Relaxed structures from a DFT study of these cases:
- an O vacancy near the interface of amorphous Al2O3 on amorphous In3GaZn2O8
- an O vacancy with added 2 H near the interface of amorphous Al2O3 on amorphous In3GaZn2O8

They can include metastable forms and reference structures, such as a clean host or a free molecule. Learned potentials proposed many of the starting structures, and made any amorphous part.

A periodic cell (Al52Ga10H2In30O157Zn20, charge +1, net moment 1 μB), relaxed in r2SCAN:
271
Lattice="11 0 0 0 11 0 0 0 26.1985" pbc="T T T"
O 7.545 9.485 0.249
O 0.338 10.076 0.209
In 8.227 3.534 0.409
In 2.552 3.759 0.638
O 5.533 7.162 0.587
Zn 6.951 0.251 0.823
Zn 3.603 0.353 0.779
O 9.227 5.2 0.994
Ga 5.727 5.28 1.036
In 3.47 7.468 1.104
In 9.401 9.123 1.086
O 5.98 3.209 1.151
O 1.323 7.742 1.164
O 3.851 5.23 1.409
In 0.093 6.041 1.431
Zn 0.044 2.454 1.631
O 9.178 2.26 1.715
O 3.275 9.685 1.733
O 3.295 2.059 1.904
Zn 1.341 9.727 1.958
O 1.035 4.008 2.277
O 5.848 0.137 2.429
O 9.444 7.509 2.417
O 0.861 0.812 2.548
O 8.852 10.548 2.562
O 6.524 5.649 2.741
Zn 8.455 5.754 2.697
In 5.329 2.143 2.797
O 3.957 7.274 3.165
Zn 4.125 5.209 3.404
Ga 10.325 0.125 3.495
Ga 2.336 1.557 3.453
Zn 8.871 2.765 3.534
O 0.569 6.541 3.634
O 0.238 9.465 3.628
In 4.293 9.481 3.56
O 7.165 1.996 3.939
O 9.44 4.544 4.01
Ga 10.192 7.765 4.128
In 7.265 10.724 4.135
O 4.699 3.549 4.215
O 6.165 8.946 4.187
O 3.548 0.396 4.263
In 0.64 4.464 4.327
Zn 2.322 7.15 4.283
O 10.056 1.537 4.6
In 6.404 6.914 4.553
O 2.65 5.319 4.815
O 1.773 2.596 4.871
O 8.535 7.159 5.022
O 2.978 8.733 5.216
Zn 1.203 9.501 5.348
In 6.331 2.898 5.63
O 8.836 10.189 5.563
O 6.835 5.017 5.669
O 10.849 8.141 5.914
Zn 4.298 0.508 6.037
O 6.333 0.511 5.978
In 8.948 5.057 6.045
In 3.176 3.883 6.118
O 0.092 4.844 6.342
O 5.228 7.025 6.321
In 9.144 1.077 6.446
Zn 1.217 1.568 6.477
O 4.526 2.381 6.609
O 8.173 3.002 6.746
In 8.85 8.453 6.839
O 1.353 10.652 6.838
Zn 0.39 6.598 7.056
In 3.89 8.302 7.139
Zn 5.884 5.524 7.306
O 10.682 1.76 7.575
O 2.122 2.887 7.696
O 9.365 6.494 7.653
O 4.291 10.346 7.651
O 1.804 7.796 7.872
In 6.411 10.812 8.002
O 4.189 4.748 8.062
O 7.202 8.823 8.089
Ga 0.952 9.512 8.188
O 8.319 0.632 8.357
In 4.001 2.604 8.668
In 7.779 2.813 8.842
O 10.189 9.259 8.802
O 5.921 1.776 8.933
O 6.854 4.85 8.916
In 0.375 3.053 8.975
Zn 8.649 5.656 9.229
O 4.355 8.092 9.345
O 9.502 3.91 9.663
Zn 2.346 7.552 9.791
O 1.802 9.717 9.847
In 3.92 10.201 9.871
O 3.154 1.182 10.02
In 4.891 5.246 9.993
In 6.605 8.286 10.028
In 9.268 0.091 10.104
O 6.013 10.342 10.241
Ga 10.162 8.12 10.317
O 1.796 3.711 10.388
O 8.534 7.23 10.438
O 10.783 1.466 10.459
O 0.551 6.968 10.529
Zn 1.359 0.419 10.694
O 4.606 3.31 10.761
Zn 6.004 1.647 10.931
O 7.981 1.714 10.851
O 3.195 6.285 11.092
O 6.039 6.492 11.192
Ga 2.945 2.596 11.41
O 9.903 9.548 11.549
In 1.345 5.346 11.613
In 9.395 2.932 11.732
Zn 7.898 6.329 12.107
O 3.714 9.595 12.059
In 4.503 7.583 12.194
O 2.025 1.283 12.348
H 4.092 4.132 12.462
O 10.886 4.136 12.457
O 8.005 4.464 12.571
O 6.283 8.671 12.56
O 5.365 1.329 12.726
O 3.204 4.025 12.845
Zn 5.554 10.449 12.793
Ga 9.915 8.925 13.302
O 9.995 1.533 13.391
O 8.691 7.512 13.512
In 2.412 9.458 13.63
Ga 0.817 1.42 13.69
O 0.635 8.295 13.705
O 3.49 7.373 13.993
O 1.196 5.614 14.072
Ga 5.793 2.289 14.224
H 5.34 3.802 14.175
Al 0.087 4.247 14.184
Zn 3.224 5.376 14.195
Al 7.961 4.251 14.293
In 7.098 8.487 14.507
O 7.622 2.554 14.614
O 1.266 10.902 14.605
O 6.351 10.407 14.67
O 1.034 2.9 14.752
O 9.393 9.897 14.825
O 9.574 4.687 14.984
Al 0.794 7.07 14.98
In 9.078 1.09 15.239
O 7.25 5.587 15.296
O 3.05 9.336 15.657
O 5.22 1.58 15.903
O 4.034 5.733 15.945
O 10.282 7.253 15.859
Al 3.675 7.634 15.927
O 5.63 7.632 15.906
Al 8.896 6.14 16.014
Al 6.114 0.066 16.26
O 1.958 6.872 16.252
Al 9.788 8.937 16.302
Al 1.828 10.491 16.295
O 2.947 3.507 16.448
Al 5.764 5.787 16.373
O 10.375 2.109 16.645
Al 1.251 2.653 16.559
O 8.132 8.199 16.567
O 7.811 0.348 16.794
Al 2.364 5.162 16.8
O 2.028 1.111 16.895
Al 4.491 2.837 16.977
O 0.287 9.697 16.951
O 0.616 4.34 17.061
O 5.733 4.124 17.182
O 5.498 9.809 17.346
Al 9.794 3.602 17.43
O 8.848 5.149 17.486
Al 6.539 8.226 17.46
O 8.047 2.854 17.842
O 6.583 6.371 17.942
O 3.865 7.751 17.877
Al 7.25 4.412 18.107
O 2.601 10.222 18.191
Al 7.899 1.2 18.357
Al 4.118 9.407 18.372
O 4.198 1.978 18.468
O 2.53 5.322 18.53
Al 2.518 1.113 18.737
Al 0.829 9.614 18.693
O 1.409 2.584 18.803
Al 2.713 6.986 18.996
Al 1.085 4.382 19.147
O 6.453 0.576 19.165
O 10.18 3.499 19.214
O 1.316 7.999 19.18
O 6.82 8.54 19.207
O 10.14 9.098 19.281
O 9.329 0.87 19.356
O 0.805 0.22 19.549
O 10.998 5.761 19.456
Al 10.872 1.854 19.552
Al 7.183 6.802 19.682
O 7.481 4.744 19.857
Al 10.638 7.444 19.929
Al 5.058 1.528 19.99
Al 9.401 5.048 19.993
O 8.89 6.82 20.042
O 4.528 9.362 20.146
Al 6.368 9.982 20.301
Al 9.461 10.353 20.279
O 3.325 0.868 20.425
O 3.412 6.807 20.595
O 1.799 4.33 20.932
O 5.902 6.391 20.855
O 5.899 2.833 20.965
O 7.954 10.219 21.077
O 0.421 1.913 21.28
Al 6.103 4.638 21.323
Al 4.819 7.762 21.342
O 5.552 0.362 21.396
Al 0.947 0.203 21.478
O 2.043 9.818 21.536
Al 3.769 10.461 21.514
O 0.126 7.432 21.638
O 9.814 4.647 21.659
Al 2.918 5.508 21.673
O 10.399 10.421 21.743
O 6.173 8.782 21.958
Al 1.337 3.104 22.118
O 4.338 4.571 22.2
Al 6.49 1.677 22.313
Al 1.673 8.171 22.404
Al 0.09 5.77 22.558
O 3.611 8.339 22.591
O 8.149 2.293 22.693
Al 7.537 9.585 22.674
O 7.154 4.862 22.821
O 1.873 6.329 22.831
O 2.736 2.421 23.01
Al 8.78 4.086 22.984
O 3.956 10.929 23.311
O 0.999 0.426 23.432
O 0.618 4.066 23.356
Al 10.43 10.018 23.446
Al 4.12 3.4 23.515
O 8.96 8.915 23.488
O 7.004 0.093 23.57
O 5.562 2.386 23.687
O 9.801 5.898 23.8
Al 2.626 0.873 23.895
O 0.718 8.818 23.869
O 4.977 6.466 24.002
Al 6.513 5.777 24.223
Al 4.112 7.927 24.219
Al 8.526 1.52 24.276
Al 9.215 7.391 24.439
Al 5.388 10.816 24.365
O 9.815 0.339 24.579
O 9.309 3.364 24.606
O 7.514 7.125 24.841
O 5.358 9.11 24.819
Al 0.031 3.878 24.985
O 3.983 3.4 25.294
O 2.784 8.05 25.348
Al 0.506 0.624 25.386
O 2.322 0.638 25.571
Al 5.66 2.595 25.595
O 6.548 4.612 25.557
Al 0.989 8.414 25.632
O 7.435 1.793 25.661
O 5.163 0.777 25.84
O 10.233 7.78 25.816
Al 6.521 8.226 25.831
O 0.431 2.353 25.869
O 0.997 4.977 25.974

A periodic cell (Al52Ga10H2In30O157Zn20), relaxed in r2SCAN:
271
Lattice="11 0 0 0 11 0 0 0 26.1985" pbc="T T T"
O 7.537 9.463 0.237
O 0.365 10.125 0.191
In 8.283 3.518 0.319
In 2.526 3.771 0.602
O 5.564 7.121 0.594
Zn 3.567 0.392 0.774
Zn 6.949 0.227 0.86
O 9.238 5.199 0.982
Ga 5.724 5.232 1.055
In 3.496 7.469 1.102
In 9.403 9.164 1.096
O 5.944 3.185 1.154
O 1.349 7.771 1.175
O 3.839 5.231 1.407
In 0.097 6.068 1.424
Zn 0.037 2.489 1.585
O 9.17 2.278 1.697
O 3.271 9.717 1.721
O 3.272 2.091 1.891
Zn 1.334 9.764 1.955
O 1.024 4.026 2.278
O 5.838 0.139 2.446
O 9.411 7.519 2.393
O 8.818 10.596 2.533
O 0.849 0.844 2.552
Zn 8.436 5.75 2.678
In 5.292 2.151 2.82
O 6.511 5.64 2.758
O 3.97 7.297 3.167
Zn 4.083 5.214 3.401
Ga 10.296 0.159 3.488
Ga 2.318 1.61 3.45
Zn 8.852 2.799 3.506
In 4.288 9.545 3.543
O 0.55 6.557 3.611
O 0.193 9.489 3.589
O 7.142 2.041 3.92
O 9.423 4.568 4.015
Ga 10.149 7.766 4.094
O 3.615 0.503 4.234
O 4.687 3.582 4.222
Zn 2.304 7.176 4.249
O 6.13 8.992 4.241
In 7.252 10.765 4.155
In 0.627 4.481 4.336
O 10.022 1.573 4.583
In 6.341 6.933 4.556
O 2.627 5.349 4.823
O 1.772 2.634 4.877
O 8.478 7.172 4.984
O 2.893 8.816 5.133
Zn 1.096 9.519 5.356
O 8.865 10.223 5.511
In 6.354 2.958 5.634
O 6.811 5.071 5.718
O 10.773 8.141 5.862
Zn 4.355 0.631 6.02
O 6.416 0.601 6.005
In 8.927 5.078 6.056
In 3.2 3.953 6.166
O 0.073 4.891 6.34
O 5.106 7.033 6.282
In 9.131 1.097 6.448
Zn 1.229 1.589 6.475
O 4.581 2.473 6.648
O 8.188 3.035 6.751
In 8.801 8.466 6.772
O 1.203 10.673 6.838
In 3.809 8.427 7.037
Zn 0.339 6.641 7.067
Zn 5.838 5.584 7.346
O 10.667 1.868 7.52
O 9.323 6.528 7.65
O 4.289 10.464 7.567
O 2.163 2.874 7.678
O 1.67 7.88 7.829
O 7.137 8.854 7.922
In 6.415 10.86 8.04
O 4.198 4.795 8.112
Ga 0.868 9.577 8.251
O 8.368 0.628 8.391
In 4.04 2.7 8.734
In 7.849 2.803 8.867
O 6.916 4.808 8.931
O 10.123 9.281 8.914
O 5.963 1.795 8.975
In 0.413 3.072 8.954
O 4.116 8.262 9.128
Zn 8.679 5.665 9.26
O 9.571 3.933 9.685
Zn 2.322 7.623 9.734
In 6.37 8.088 9.726
O 1.759 9.861 9.852
In 3.905 10.272 9.855
O 3.261 1.26 10.082
In 5.077 5.372 10.085
In 9.292 0.086 10.18
O 6.011 10.196 10.177
O 1.846 3.703 10.313
Ga 10.128 8.087 10.403
O 10.804 1.496 10.465
O 8.549 7.126 10.548
O 0.598 7.01 10.551
Zn 1.465 0.586 10.718
O 4.7 3.404 10.777
O 8.048 1.749 10.887
Zn 6.047 1.804 10.966
O 3.291 6.404 10.978
Ga 3.055 2.798 11.547
In 1.475 5.342 11.533
O 9.903 9.51 11.647
In 9.532 2.982 11.754
O 3.739 9.555 12.052
O 5.906 5.8 12.22
Zn 7.946 6.305 12.231
In 4.538 7.516 12.261
O 2.101 1.397 12.379
O 8.119 4.384 12.628
O 10.941 4.351 12.565
H 5.799 4.936 12.65
O 6.308 8.532 12.591
O 5.44 1.259 12.697
Zn 5.622 10.363 12.675
O 2.836 4.214 12.759
O 10.03 1.516 13.371
Ga 9.964 8.854 13.387
O 8.738 7.455 13.647
In 2.438 9.35 13.627
Ga 0.861 1.381 13.69
O 0.653 8.141 13.813
O 3.428 7.358 14.023
H 5.243 3.698 14.102
Zn 3.38 5.259 14.141
Ga 5.802 2.21 14.215
Al 0.18 4.239 14.287
Al 8.026 4.179 14.344
In 7.106 8.462 14.538
O 6.367 10.391 14.632
O 1.268 10.815 14.552
O 7.613 2.504 14.66
O 0.952 2.786 14.84
O 1.335 5.437 14.824
O 9.429 9.873 14.872
O 9.611 4.624 15.062
In 9.11 1.056 15.238
Al 0.832 7.077 15.23
O 7.267 5.511 15.335
O 3.118 9.361 15.659
O 5.201 1.548 15.898
O 4.013 5.719 15.913
Al 3.7 7.638 15.943
O 5.635 7.593 15.902
Al 8.917 6.062 16.049
O 10.268 7.227 16.021
Al 6.117 0.037 16.227
Al 1.831 10.447 16.26
Al 5.747 5.751 16.375
Al 9.752 8.927 16.379
O 2.899 3.47 16.451
O 2.012 7.06 16.507
Al 1.221 2.591 16.633
Al 2.257 5.159 16.644
O 8.087 8.245 16.605
O 10.335 2.02 16.74
O 7.803 0.324 16.789
O 2.023 1.048 16.895
Al 4.446 2.812 16.966
O 0.3 9.671 16.954
O 5.697 4.094 17.191
O 0.54 4.26 17.169
O 5.509 9.807 17.344
Al 9.762 3.543 17.483
O 8.832 5.102 17.543
Al 6.498 8.2 17.475
O 8.003 2.816 17.878
O 3.993 7.739 17.906
O 6.578 6.332 17.95
Al 7.218 4.38 18.122
O 2.607 10.175 18.22
Al 7.889 1.152 18.358
O 2.509 5.282 18.422
Al 4.142 9.402 18.383
O 4.183 1.923 18.453
Al 2.508 1.052 18.733
Al 0.841 9.569 18.69
O 1.388 2.514 18.79
Al 2.71 6.948 18.866
Al 1.097 4.348 19.083
O 6.452 0.532 19.2
O 1.319 7.959 19.197
O 6.807 8.508 19.225
O 10.131 3.439 19.278
O 10.135 9.052 19.268
O 9.311 0.814 19.372
O 0.004 5.702 19.512
O 0.795 0.168 19.563
Al 10.854 1.806 19.556
Al 7.184 6.771 19.678
O 7.456 4.71 19.879
Al 10.648 7.399 19.931
Al 5.04 1.486 19.969
Al 9.395 5.008 20.02
O 8.89 6.783 20.04
O 4.535 9.355 20.163
Al 6.375 9.947 20.323
Al 9.463 10.298 20.285
O 3.325 0.832 20.43
O 3.425 6.772 20.497
O 5.866 2.81 20.938
O 1.844 4.262 20.864
O 5.909 6.376 20.863
O 7.963 10.163 21.105
O 0.422 1.877 21.284
Al 6.081 4.624 21.302
Al 4.801 7.74 21.285
O 5.545 0.335 21.427
Al 0.944 0.169 21.478
Al 3.768 10.432 21.529
Al 2.928 5.48 21.576
O 2.049 9.793 21.558
O 9.742 4.663 21.733
O 0.105 7.417 21.651
O 10.405 10.375 21.75
O 6.161 8.744 21.965
Al 1.373 3.073 22.079
O 4.338 4.558 22.173
Al 6.418 1.681 22.272
Al 1.677 8.133 22.392
Al 0.121 5.749 22.561
O 3.621 8.276 22.571
O 8.11 2.148 22.678
Al 7.548 9.493 22.684
O 7.133 4.774 22.812
O 1.909 6.299 22.753
Al 8.693 3.877 22.912
O 2.767 2.384 22.974
O 0.674 4.053 23.304
O 3.945 10.88 23.339
O 0.994 0.403 23.445
Al 4.116 3.4 23.504
O 8.986 8.856 23.495
Al 10.456 9.974 23.454
O 7.022 10.991 23.637
O 5.556 2.365 23.681
Al 2.625 0.865 23.894
O 0.744 8.784 23.875
O 10.095 5.932 23.988
O 5 6.402 24.04
Al 8.359 1.254 24.241
Al 6.541 5.716 24.224
Al 4.123 7.861 24.201
Al 5.372 10.748 24.394
Al 9.287 7.364 24.487
O 9.792 0.288 24.568
O 9.269 3.456 24.551
O 7.566 7.061 24.829
O 5.372 9.04 24.811
Al 10.966 4.062 24.906
O 3.983 3.4 25.279
O 2.808 8.036 25.345
Al 0.476 0.698 25.36
O 2.298 0.747 25.575
Al 5.648 2.579 25.605
O 6.559 4.561 25.563
Al 1.015 8.437 25.647
O 7.423 1.751 25.661
O 5.148 0.749 25.838
O 0.356 2.444 25.811
Al 6.55 8.168 25.82
O 10.247 7.838 25.873
O 1.022 5.029 25.968

A periodic cell (Al52Ga10H2In30O157Zn20, charge +2), relaxed in r2SCAN:
271
Lattice="11 0 0 0 11 0 0 0 26.1985" pbc="T T T"
O 7.548 9.485 0.248
O 0.347 10.076 0.212
In 8.248 3.528 0.413
In 2.565 3.748 0.642
O 5.552 7.166 0.624
Zn 6.948 0.244 0.82
Zn 3.618 0.339 0.779
O 9.235 5.191 1.018
Ga 5.737 5.277 1.048
In 3.479 7.457 1.101
In 9.403 9.121 1.078
O 5.995 3.2 1.159
O 1.329 7.738 1.167
O 3.861 5.22 1.423
In 0.096 6.042 1.421
Zn 0.055 2.446 1.624
O 9.191 2.244 1.724
O 3.277 9.675 1.741
O 3.3 2.042 1.919
Zn 1.342 9.722 1.957
O 1.048 3.993 2.285
O 5.845 0.117 2.439
O 9.436 7.508 2.414
O 0.861 0.806 2.559
O 8.843 10.532 2.575
Zn 8.452 5.749 2.709
In 5.335 2.132 2.791
O 6.521 5.63 2.768
O 3.951 7.259 3.175
Zn 4.107 5.178 3.414
Ga 10.322 0.123 3.487
Ga 2.335 1.55 3.467
Zn 8.867 2.738 3.54
O 0.553 6.525 3.635
O 0.227 9.456 3.626
In 4.284 9.465 3.565
O 7.16 1.972 3.952
O 9.426 4.518 4.019
Ga 10.178 7.755 4.12
In 7.254 10.706 4.143
O 4.684 3.515 4.225
O 6.138 8.936 4.245
O 3.52 0.365 4.285
In 0.625 4.447 4.323
Zn 2.307 7.125 4.265
O 10.042 1.507 4.626
In 6.378 6.889 4.561
O 2.638 5.297 4.832
O 1.755 2.576 4.893
O 8.515 7.131 5.014
O 2.941 8.711 5.217
Zn 1.178 9.499 5.34
In 6.305 2.874 5.631
O 8.8 10.171 5.594
O 6.819 4.988 5.698
O 10.821 8.124 5.914
Zn 4.281 0.503 6.041
O 6.312 0.51 5.998
In 8.928 5.025 6.046
In 3.136 3.861 6.147
O 0.071 4.823 6.335
O 5.169 6.95 6.304
In 9.13 1.048 6.472
Zn 1.159 1.569 6.502
O 4.503 2.372 6.639
O 8.136 2.962 6.764
In 8.827 8.415 6.824
O 1.261 10.64 6.842
Zn 0.359 6.568 7.045
In 3.84 8.246 7.107
Zn 5.835 5.47 7.324
O 10.633 1.796 7.612
O 4.269 10.306 7.638
O 2.089 2.862 7.731
O 9.324 6.455 7.659
O 1.747 7.753 7.875
O 7.133 8.782 8.006
In 6.383 10.79 8.008
O 4.146 4.72 8.104
Ga 0.88 9.46 8.165
O 8.291 0.583 8.392
In 3.97 2.58 8.697
In 7.747 2.779 8.844
O 10.127 9.202 8.798
O 5.891 1.73 8.986
O 6.795 4.835 8.957
In 0.362 3.034 9.053
Zn 8.62 5.609 9.243
O 4.293 7.99 9.242
O 9.444 3.864 9.678
Zn 2.275 7.487 9.808
O 1.741 9.691 9.802
In 3.849 10.132 9.8
In 6.511 8.125 9.864
O 3.16 1.148 10.043
In 4.796 5.244 10.048
In 9.244 0.067 10.133
Ga 10.112 8.067 10.322
O 5.969 10.148 10.251
O 8.467 7.193 10.431
O 10.758 1.422 10.481
O 1.772 3.721 10.453
O 0.501 6.924 10.581
Zn 1.36 0.396 10.669
O 4.563 3.313 10.801
O 7.924 1.69 10.883
Zn 5.969 1.885 10.997
O 3.162 6.259 11.126
O 5.973 6.533 11.205
Ga 2.93 2.599 11.47
O 9.812 9.519 11.524
In 9.305 2.93 11.765
In 1.348 5.344 11.794
O 3.647 9.52 11.92
Zn 7.83 6.366 12.166
O 1.994 1.21 12.343
In 4.444 7.511 12.321
Zn 5.526 10.37 12.304
O 10.803 4.072 12.469
O 7.902 4.472 12.595
O 5.31 1.207 12.68
O 6.164 8.664 12.767
O 2.852 3.822 13.009
Ga 9.897 8.913 13.293
O 9.913 1.453 13.377
O 8.623 7.56 13.529
Ga 0.72 1.354 13.629
H 2.168 3.421 13.608
In 2.455 9.535 13.628
O 0.627 8.381 13.654
O 1.031 5.649 13.986
O 3.337 7.58 14
H 5.405 3.522 14.168
Al 10.992 4.271 14.194
Ga 5.983 1.643 14.313
Al 7.85 4.216 14.318
Zn 4.02 4.255 14.511
O 7.607 2.492 14.611
In 7.118 8.71 14.58
O 1.252 10.926 14.625
O 1.019 2.888 14.652
O 9.364 9.886 14.826
O 6.524 10.76 14.798
Al 0.84 7.11 14.884
O 9.481 4.617 15.013
In 9.081 1.049 15.281
O 7.217 5.587 15.309
O 3.101 9.433 15.697
O 4.076 5.762 15.81
O 10.296 7.265 15.79
Al 3.656 7.67 15.828
O 5.649 7.704 15.901
Al 8.889 6.165 15.964
O 5.271 1.575 16.077
O 1.96 6.918 16.205
O 3.041 3.537 16.253
Al 9.825 8.931 16.299
Al 1.848 10.531 16.306
Al 5.762 5.87 16.382
Al 6.219 0.126 16.525
Al 1.235 2.654 16.479
O 10.397 2.137 16.603
O 8.146 8.239 16.572
Al 2.356 5.217 16.663
O 7.946 0.335 16.941
O 2.063 1.166 16.885
O 0.657 4.352 16.894
Al 4.533 2.885 17.037
O 0.3 9.731 16.953
O 5.727 4.197 17.21
Al 9.812 3.657 17.365
O 5.529 9.795 17.4
O 8.881 5.215 17.476
Al 6.564 8.235 17.487
O 8.065 2.914 17.803
O 3.867 7.744 17.837
O 6.606 6.41 17.949
Al 7.276 4.482 18.092
O 2.61 10.269 18.201
Al 4.095 9.393 18.349
Al 7.951 1.296 18.431
O 2.546 5.312 18.417
O 4.161 2.089 18.525
Al 2.517 1.152 18.749
Al 0.846 9.649 18.696
O 1.424 2.631 18.781
Al 2.714 6.973 18.941
O 6.434 0.654 19.105
O 10.211 3.545 19.155
Al 1.147 4.407 19.156
O 1.341 8.024 19.158
O 6.855 8.556 19.231
O 10.167 9.139 19.295
O 9.349 0.952 19.437
O 0.059 5.786 19.446
O 0.82 0.266 19.544
Al 10.898 1.91 19.561
Al 7.221 6.823 19.703
O 7.511 4.78 19.848
Al 10.673 7.473 19.918
Al 5.054 1.581 20.005
Al 9.444 5.073 19.965
O 8.936 6.841 20.024
O 4.53 9.377 20.127
Al 6.37 10.001 20.292
Al 9.48 10.392 20.289
O 3.328 0.9 20.437
O 3.432 6.799 20.54
O 1.854 4.342 20.916
O 5.929 6.416 20.865
O 5.927 2.861 20.976
O 7.959 10.257 21.064
O 0.455 1.951 21.281
Al 6.128 4.663 21.331
Al 4.823 7.787 21.299
O 5.571 0.39 21.367
Al 0.966 0.234 21.486
O 2.059 9.838 21.536
Al 3.782 10.488 21.497
O 9.845 4.66 21.635
O 0.141 7.459 21.632
Al 2.951 5.537 21.665
O 10.416 10.452 21.751
O 6.169 8.814 21.942
Al 1.38 3.131 22.119
O 4.365 4.601 22.21
Al 6.513 1.694 22.321
Al 1.685 8.189 22.398
Al 0.104 5.791 22.544
O 3.622 8.309 22.577
O 8.173 2.312 22.698
Al 7.543 9.605 22.658
O 7.178 4.88 22.829
O 1.884 6.341 22.814
O 2.768 2.446 23.02
Al 8.815 4.119 22.982
O 0.638 4.086 23.349
O 3.979 10.936 23.297
O 1.027 0.454 23.431
Al 10.433 10.021 23.443
Al 4.147 3.431 23.528
O 8.961 8.923 23.474
O 7.005 0.103 23.559
O 5.584 2.408 23.694
O 9.797 5.905 23.774
Al 2.658 0.89 23.893
O 0.729 8.834 23.868
O 4.978 6.444 24.071
Al 6.529 5.774 24.239
Al 4.116 7.914 24.213
Al 8.559 1.544 24.276
Al 9.218 7.398 24.427
Al 5.401 10.807 24.361
O 9.835 0.345 24.578
O 9.338 3.373 24.61
O 7.524 7.128 24.849
O 5.36 9.101 24.818
Al 0.063 3.869 24.979
O 4.003 3.4 25.309
O 2.79 8.048 25.349
Al 0.533 0.62 25.373
O 2.349 0.627 25.567
Al 5.681 2.592 25.597
O 6.573 4.613 25.579
Al 0.998 8.417 25.63
O 7.457 1.794 25.66
O 5.183 0.771 25.841
O 10.242 7.777 25.807
Al 6.521 8.221 25.835
O 0.464 2.349 25.869
O 1.01 4.972 25.98
